Relaxed surfaces of BaMg2O3 (Immm)

Miller indices refer to the conventional cell with roughly a = 3.6 Å, b = 4.2 Å, c = 10.6 Å. A slab's termination, or an adsorbate's site, needn't be the most stable one. Unless it was free, the lattice is the bulk crystal's, which may come from another functional.

A (101) slab (10 Ba, 20 Mg and 30 O atoms), relaxed in r2SCAN:
60
Lattice="5.9637 0 0 2.9223 7.8212 0 0 0 32.8117" pbc="T T F"
Ba 5.799 0.037 8.12
O 3.416 0.892 8.721
O 4.824 4.913 8.91
Mg 4.346 2.929 9.046
Mg 5.811 6.661 9.129
O 6.066 2.047 9.568
O 7.632 6.197 9.66
Mg 1.994 1.514 10.155
Mg 3.398 5.374 10.234
O 4.371 7.315 10.311
O 2.969 3.312 10.389
Ba 6.421 4.25 11.139
Ba 4.861 0.432 11.448
O 3.744 5.294 12.247
O 2.302 1.357 12.252
Mg 4.723 7.139 12.339
Mg 3.288 3.237 12.374
O 5.086 2.586 13.011
O 6.515 6.453 12.989
Mg 2.349 5.79 13.649
Mg 0.914 1.903 13.654
O 3.313 7.675 13.739
O 1.885 3.752 13.752
Ba 5.274 4.72 14.645
Ba 3.779 0.813 14.76
O 1.233 1.766 15.671
O 2.688 5.682 15.67
Mg 2.195 3.637 15.762
Mg 3.653 7.548 15.753
O 3.988 2.966 16.406
O 5.449 6.877 16.406
Mg 5.782 2.296 17.049
O 5.288 0.251 17.142
O 6.743 4.167 17.14
Mg 7.246 6.206 17.058
Ba 4.197 5.12 18.051
Ba 2.702 1.213 18.167
O 6.091 2.181 19.06
O 7.585 6.079 19.072
Mg 5.627 0.143 19.163
Mg 7.062 4.03 19.157
O 2.89 3.347 19.801
O 4.384 7.302 19.823
Mg 4.688 2.696 20.438
Mg 6.175 6.615 20.473
O 4.232 0.639 20.565
O 5.675 4.576 20.56
Ba 3.115 5.501 21.364
Ba 1.555 1.683 21.672
O 5.007 2.621 22.423
O 6.527 6.44 22.5
Mg 4.578 0.559 22.578
Mg 5.982 4.419 22.657
O 1.91 3.885 23.244
O 3.267 7.557 23.152
Mg 5.087 7.094 23.682
Mg 3.63 3.004 23.766
O 3.152 1.02 23.901
O 4.56 5.041 24.09
Ba 8.141 5.895 24.692

A (111) slab (8 Ba, 16 Mg and 24 O atoms), relaxed in r2SCAN:
48
Lattice="5.5081 0 0 2.3441 10.9243 0 0 0 26.1719" pbc="T T F"
O 1.245 2.572 8.171
O 2.502 5.847 8.359
Mg 2.332 7.75 8.352
Ba 5.111 5.888 8.638
Mg 2.227 3.982 9.009
Ba 2.24 0.49 9.112
O 3.514 8.995 9.097
O 6.304 8.173 9.347
Mg 5.305 2.551 9.455
O 5.083 0.658 9.89
O 3.658 3.406 10.241
Mg 7.425 9.644 10.319
O 6.321 4.105 10.44
Mg 4.702 8.447 10.609
O 4.653 6.483 11.097
Ba 1.955 6.528 11.312
Mg 4.694 4.561 11.625
O 5.875 9.662 11.715
Mg 1.924 3.322 11.884
O 3.098 8.983 11.901
Ba 4.587 1.248 12.347
O 1.937 1.387 12.315
Mg 4.266 10.336 12.841
O 3.113 4.534 12.954
O 5.854 3.983 13.218
Mg 7.045 9.106 13.331
Ba 4.379 7.269 13.825
O 7.029 7.13 13.857
Mg 1.534 5.196 14.288
O 2.704 10.459 14.271
Mg 4.273 3.956 14.547
O 5.436 9.78 14.457
Ba 1.503 1.989 14.859
O 4.313 2.034 15.075
Mg 4.264 0.07 15.563
O 2.645 4.412 15.732
O 5.308 5.111 15.931
Mg 3.885 9.798 15.853
O 3.884 7.859 16.282
Mg 3.661 5.966 16.717
O 2.662 0.344 16.825
Ba 6.726 8.027 17.06
O 2.288 10.447 17.075
Mg 1.231 4.535 17.162
Ba 3.855 2.63 17.533
Mg 1.126 0.767 17.82
O 0.956 2.67 17.813
O 2.213 5.945 18.001

A (103) slab (10 Ba, 20 Mg and 30 O atoms), relaxed in r2SCAN:
60
Lattice="7.8351 0 0 2.2243 8.0476 0 0 0 28.3843" pbc="T T F"
O 1.481 1.744 8.216
O 5.014 0.786 8.896
O 6.222 4.767 8.895
Ba 7.764 0.147 8.97
Ba 8.817 3.927 8.964
Mg 5.595 2.764 9.11
Mg 6.753 6.816 9.129
Mg 3.065 1.31 9.246
O 3.775 3.387 9.535
Mg 4.427 5.276 9.544
O 4.86 7.223 9.542
O 7.113 2.353 10.371
O 8.259 6.389 10.367
O 2.624 1.44 11.317
O 3.717 5.47 11.395
Mg 3.28 3.412 11.505
Mg 4.401 7.459 11.505
Ba 5.367 0.679 11.701
Mg 0.694 1.963 11.804
Ba 6.57 4.684 11.769
Mg 1.797 6.012 11.802
O 1.392 3.935 12.013
O 2.514 7.978 12.011
O 4.691 3.034 12.949
O 5.8 7.06 12.944
O 7.927 2.143 13.766
O 9.029 6.163 13.761
Mg 7.57 0.081 13.98
Mg 8.693 4.086 13.994
Ba 2.891 1.366 14.192
Ba 4.004 5.39 14.192
Mg 6.048 2.652 14.405
Mg 7.15 6.694 14.39
O 5.691 0.589 14.618
O 6.814 4.617 14.624
O 2.207 3.721 15.44
O 3.316 7.746 15.435
O 5.493 2.802 16.374
O 6.615 6.845 16.371
Mg 5.088 0.769 16.58
Mg 6.21 4.769 16.583
Ba 9.273 6.096 16.615
Ba 8.251 2.054 16.684
Mg 3.607 3.321 16.88
Mg 4.727 7.369 16.88
O 4.29 5.311 16.989
O 3.158 1.292 17.067
O 6.505 0.38 18.013
O 7.583 4.391 18.017
O 3.147 3.557 18.842
Mg 3.58 5.505 18.84
O 4.232 7.394 18.849
Mg 2.718 1.423 19.139
Mg 1.254 3.965 19.255
Mg 2.412 8.017 19.275
Ba 5.853 2.585 19.414
Ba 7.025 6.853 19.42
O 0.769 1.947 19.488
O 1.785 6.013 19.49
O 4.302 0.989 20.169

A (312) slab (10 Ba, 20 Mg and 30 O atoms), relaxed in r2SCAN:
60
Lattice="5.9637 0 0 0.4977 11.8273 0 0 0 26.7847" pbc="T T F"
Mg 3.241 1.085 8.117
O 0.992 4.978 8.343
Ba 1.563 7.569 8.291
O 4.658 2.328 8.436
O 3.991 11.071 8.524
Mg 0.465 3.093 8.76
O 1.72 1.603 9.167
Mg 4.902 9.446 9.207
Ba 3.325 4.295 9.421
O 5.306 7.438 9.431
O 0.767 10.046 9.513
Mg 2.521 10.854 9.822
Mg 0.371 5.605 10.187
Ba 5.111 0.548 10.472
O 2.116 6.56 10.603
O 3.493 9.252 10.582
O 0.806 3.681 10.738
Mg 3.947 7.319 11.001
Mg 1.866 1.946 11.221
O 4.889 5.586 11.612
O 2.698 11.765 11.633
O 3.616 2.762 11.699
Ba 0.909 8.655 11.761
Mg 5.385 3.576 12.151
Mg 3.77 10.031 12.391
O 0.442 1.819 12.762
O 5.538 10.892 12.789
Ba 2.335 4.906 12.876
O 4.279 8.005 12.95
Mg 1.394 11.686 13.235
Mg 5.24 6.252 13.55
O 2.355 9.933 13.835
Ba 3.801 1.204 13.909
O 5.694 4.292 14.022
O 1.096 7.046 13.996
Mg 2.864 7.908 14.394
Mg 0.751 2.535 14.634
Ba 5.725 9.283 15.024
O 2.52 3.349 15.086
O 1.248 0.524 15.173
O 3.936 6.173 15.152
Mg 4.27 4.164 15.564
Mg 2.687 10.62 15.783
O 5.33 2.43 16.047
O 3.141 8.686 16.203
O 4.518 11.378 16.182
Ba 1.025 5.563 16.312
Mg 5.765 0.506 16.598
Mg 4.113 7.084 16.962
O 5.867 7.892 17.272
Ba 2.811 1.815 17.364
O 1.328 10.501 17.353
O 4.416 4.508 17.618
Mg 1.732 8.492 17.578
Mg 5.672 3.018 18.025
O 1.479 3.783 18.348
O 2.643 6.867 18.261
O 5.144 1.133 18.442
Ba 5.071 10.369 18.494
Mg 2.895 5.026 18.667

A (132) slab (9 Ba, 18 Mg and 27 O atoms), relaxed in r2SCAN:
54
Lattice="5.9637 0 0 -1.2551 10.5574 0 0 0 26.8458" pbc="T T F"
Mg 1.895 9.557 8.169
O 2.713 0.849 8.354
Ba 1.047 3.204 8.438
O 3.418 8.459 8.46
O -0.054 5.844 8.587
Mg -0.814 7.635 8.923
Mg 3.967 1.907 9.378
Ba 2.201 6.352 9.523
O 3.625 3.838 9.557
O 0.622 8.916 9.556
O -0.143 1.346 9.691
Mg 1.557 0.352 10.052
Mg 5.094 5.084 10.32
O 4.733 7.075 10.837
O 0.899 4.22 10.885
Ba 3.306 9.565 10.972
O 3.007 1.483 11.067
Mg 2.697 3.493 11.409
Mg 0.194 8.247 11.646
O -0.147 10.221 12.046
O 1.984 7.461 12.072
Ba 5.607 2.24 12.208
O 4.13 4.67 12.264
Mg 3.774 6.646 12.609
Mg 2.51 0.896 12.941
O 4.313 0.094 13.423
O 2.178 2.888 13.361
Ba 0.704 5.373 13.423
O -0.77 7.858 13.485
Mg -1.102 9.85 13.905
Mg 3.597 4.1 14.237
O 3.241 6.077 14.582
Ba 1.765 8.506 14.637
O 1.554 0.525 14.8
O 5.387 3.286 14.774
Mg 1.213 2.499 15.2
Mg 4.674 7.253 15.437
O 4.364 9.263 15.779
Ba 4.065 1.181 15.874
O 2.639 3.671 16.009
O 0.509 6.526 15.961
Mg 2.278 5.662 16.526
Mg -0.15 10.394 16.794
O 1.551 9.4 17.155
O 0.785 1.83 17.29
Ba 5.17 4.394 17.323
O 3.746 6.908 17.289
Mg 3.405 8.839 17.468
Mg 2.222 3.111 17.923
O 1.462 4.902 18.259
O 3.953 2.287 18.386
Ba 0.36 7.542 18.408
O 4.658 9.897 18.492
Mg 5.477 1.19 18.677

A (110) slab (10 Ba, 20 Mg and 30 O atoms), relaxed in r2SCAN:
60
Lattice="5.5081 0 0 0 10.5794 0 0 0 29.4168" pbc="T T F"
O 1.22 2.269 8.153
O 1.22 8.311 8.153
Ba 0.181 0 8.332
Mg 0.188 3.351 9.338
Ba 2.849 5.29 9.337
O 5.419 5.29 9.267
Mg 0.188 7.228 9.338
Mg 2.605 1.908 9.443
Mg 2.605 8.672 9.443
O 2.786 0 9.464
O 4.249 2.543 10.415
O 4.249 8.036 10.415
O 1.572 3.119 10.77
O 1.572 7.46 10.77
O 0.368 0 11.956
Ba 3.269 0 11.984
Mg 0.432 1.992 11.956
Mg 3.169 3.293 12.017
Ba 0.392 5.29 12.013
O 3.189 5.29 12.027
Mg 3.169 7.286 12.017
Mg 0.432 8.588 11.956
O 4.746 2.908 13.309
O 4.746 7.671 13.309
O 2.002 2.235 13.368
O 2.002 8.344 13.368
Ba 0.849 0 14.64
Mg 3.577 2.022 14.727
Mg 0.818 3.268 14.69
O 0.783 5.29 14.652
Mg 0.818 7.312 14.69
Mg 3.577 8.557 14.727
O 3.611 0 14.765
Ba 3.545 5.29 14.777
O 2.392 3.054 16.049
O 2.392 7.525 16.049
O 5.156 2.382 16.107
O 5.156 8.198 16.107
O 1.205 0 17.389
Ba 4.002 0 17.403
Mg 1.225 1.996 17.399
Ba 1.125 5.29 17.433
Mg 1.225 8.583 17.399
Mg 3.962 3.298 17.461
O 4.026 5.29 17.461
Mg 3.962 7.282 17.461
O 2.822 2.17 18.647
O 2.822 8.409 18.647
O 0.145 2.747 19.002
O 0.145 7.833 19.002
Mg 1.789 3.382 19.973
O 1.609 5.29 19.953
Mg 1.789 7.198 19.973
Ba 1.545 0 20.08
O 4.483 0 20.149
Mg 4.206 1.939 20.079
Mg 4.206 8.641 20.079
Ba 4.213 5.29 21.085
O 3.174 3.021 21.264
O 3.174 7.558 21.264

A (215) slab (16 Ba, 32 Mg and 48 O atoms), relaxed in r2SCAN:
96
Lattice="8.3918 0 0 2.5304 14.5327 0 0 0 26.2102" pbc="T T F"
Mg 2.751 1.615 8.184
O 9.015 14.23 8.203
Mg 8.232 8.791 8.26
O 4.216 2.794 8.408
Ba 7.815 12.257 8.449
Ba 2.26 4.758 8.607
O 9.709 9.948 8.553
O 9.131 7.139 8.69
O 5.943 14.514 8.776
Mg 5.282 0.936 9.092
O 1.254 2.478 9.055
O 6.729 9.505 9.178
Mg 5.584 3.849 9.383
Mg 2.179 8.321 9.376
Mg 2.692 11.065 9.445
Ba 2.64 14.482 9.496
O 7.166 5.009 9.846
O 4.254 12.173 9.85
Ba 5.617 7.263 9.931
O 6.525 2.255 10.031
O 3.702 9.36 9.984
Mg 8.237 3.315 10.339
O 4.198 5.003 10.333
Mg 5.376 10.58 10.349
Mg 8.644 6.33 10.528
O 9.747 12.108 10.522
Mg 5.688 13.585 10.514
O 4.913 0.202 11.095
Ba 3.148 2.327 11.225
O 1.303 4.7 11.156
O 1.981 7.472 11.152
O 6.755 11.953 11.184
Ba 8.511 9.875 11.293
Mg 3.006 5.834 11.73
Mg 8.487 13.133 11.706
O 1.94 0.053 11.81
Mg 6.344 1.497 11.846
O 7.39 7.322 11.81
Mg 3.443 8.8 11.92
O 8.082 2.659 12.316
O 5.156 9.896 12.335
Ba 3.281 12.274 12.435
Ba 6.254 4.865 12.481
O 4.438 7.153 12.59
O 9.864 14.461 12.631
Mg 0.679 0.992 13.037
O 5.045 2.52 13.081
Mg 1.051 3.998 13.097
Mg 6.133 8.28 13.113
O 2.139 9.758 13.129
Mg 6.505 11.286 13.173
O 2.746 5.125 13.62
O 8.242 12.35 13.58
Ba 9.322 7.413 13.73
Ba 3.903 0.004 13.776
O 2.028 2.383 13.875
O 7.494 9.62 13.894
Mg 3.741 3.478 14.291
O 8.186 4.956 14.4
Mg 9.232 10.781 14.365
O 5.245 12.225 14.401
Mg 4.178 6.444 14.48
Mg 9.62 13.678 14.504
Ba 7.064 2.403 14.917
O 0.43 0.325 15.026
Ba 4.036 9.951 14.986
O 5.203 4.806 15.058
O 5.881 7.579 15.054
O 2.271 12.076 15.115
O 5.829 0.17 15.688
Mg 6.932 5.948 15.682
Mg 4.027 13.226 15.696
Mg 1.809 1.698 15.861
O 2.987 7.275 15.877
Mg 7.338 8.963 15.871
O 3.483 2.919 16.226
O 9.05 10.024 16.18
Ba 1.568 5.015 16.28
O 2.93 0.105 16.361
O 8.41 7.27 16.365
Ba 7.075 12.329 16.714
Mg 4.492 1.213 16.765
Mg 5.005 3.957 16.834
Mg 1.6 8.429 16.827
O 8.847 2.773 17.032
Mg 10.294 11.342 17.118
O 5.93 9.8 17.156
O 3.772 12.297 17.435
O 6.445 5.139 17.52
Ba 4.925 7.52 17.603
O 5.867 2.33 17.657
Ba 7.761 0.021 17.761
O 2.968 9.484 17.802
Mg 7.344 3.487 17.95
Mg 4.434 10.664 18.027
O 9.091 12.581 18.007

A (102) slab (14 Ba, 28 Mg and 42 O atoms), relaxed in r2SCAN:
84
Lattice="8.3494 0 0 0 12.7894 0 0 0 26.2031" pbc="T T F"
Ba 0.007 12.514 8.037
O 0.006 9.998 8.099
O 4.179 6.135 8.246
O 4.176 9.797 8.301
Mg 2.177 9.98 8.405
Mg 6.176 9.982 8.4
Mg 4.179 7.937 8.974
Ba 2.205 5.297 9.201
Ba 6.146 5.286 9.241
O 1.973 8.161 9.211
O 6.38 8.166 9.209
Mg 0.002 8.319 9.183
O 1.957 11.712 9.405
O 6.397 11.715 9.388
O 2.063 2.516 9.531
O 6.286 2.511 9.526
Mg 4.178 2.594 9.823
Mg 8.344 2.673 9.921
Mg 2.124 0.655 10.443
Mg 6.225 0.651 10.426
O 0.002 0.85 10.626
O 4.173 0.881 10.718
Ba 4.178 10.887 10.735
O 4.174 4.34 10.812
O 0.002 4.392 10.845
O 4.175 7.871 11.067
Ba 0.002 10.811 11.075
O 0.002 7.93 11.17
Mg 2.111 8.053 11.242
Mg 6.24 8.06 11.234
Mg 4.179 6.043 11.977
Mg 8.344 6.049 11.984
O 2.096 6.234 12.155
O 6.254 6.249 12.161
Ba 2.099 3.416 12.346
Ba 6.249 3.368 12.419
O 2.114 9.743 12.405
O 6.235 9.754 12.378
O 2.071 0.438 12.511
O 6.276 0.408 12.479
Mg 4.206 0.678 12.714
Mg 8.32 0.691 12.693
Mg 2.116 11.427 13.51
Mg 6.231 11.439 13.489
O 0.016 11.679 13.692
O 4.16 11.709 13.724
O 4.202 2.363 13.825
O 8.323 2.374 13.798
Ba 4.187 8.75 13.784
Ba 8.338 8.701 13.857
O 4.183 5.869 14.042
O 8.341 5.884 14.048
Mg 2.092 6.068 14.219
Mg 6.257 6.075 14.226
Mg 4.197 4.058 14.969
Mg 8.326 4.064 14.961
O 2.086 4.187 15.033
Ba 2.085 1.306 15.128
O 6.262 4.246 15.136
O 2.086 7.725 15.358
O 6.263 7.777 15.391
Ba 6.259 1.231 15.469
O 6.264 11.236 15.485
O 2.085 11.267 15.577
Mg 4.212 11.467 15.778
Mg 8.313 11.462 15.76
Mg 2.093 9.445 16.282
Mg 6.259 9.523 16.38
O 0.025 9.602 16.672
O 4.151 9.606 16.677
O 0.13 0.405 16.799
O 4.04 0.402 16.815
Mg 2.086 3.798 17.021
O 0.114 3.956 16.992
O 4.057 3.951 16.994
Ba 4.291 6.832 16.962
Ba 8.232 6.821 17.002
Mg 6.258 4.18 17.229
Mg 4.261 2.135 17.803
Mg 8.26 2.137 17.798
O 6.261 2.32 17.902
O 6.258 5.983 17.957
O 2.081 2.119 18.104
Ba 2.08 12.393 18.166
